Relaxed surfaces of GeTiO3 (R-3)

Miller indices refer to the conventional cell with roughly a = 5.0 Å, c = 19.6 Å. A slab's termination, or an adsorbate's site, needn't be the most stable one. Unless it was free, the lattice is the bulk crystal's, which may come from another functional.

A (0001) slab (4 Ge, 12 O and 4 Ti atoms), relaxed in r2SCAN:
20
Lattice="4.9781 0 0 -2.4891 4.3112 0 0 0 25.5779" pbc="T T F"
Ge 0 0 7.338
O 1.69 0.003 8.315
O 4.131 1.462 8.315
O 1.647 2.846 8.315
Ti 0 2.874 9.285
Ti 2.489 1.437 9.465
O 0.843 1.464 10.436
O -1.642 2.849 10.436
O 0.799 4.309 10.436
Ge 0 0 11.411
Ge 0 2.874 14.167
O 1.642 0.025 15.142
O 4.135 1.41 15.142
O 1.69 2.876 15.142
Ti 2.489 1.437 16.113
Ti 0 0 16.293
O 3.332 0.028 17.263
O 0.847 1.412 17.263
O 3.288 2.871 17.263
Ge 0 2.874 18.24
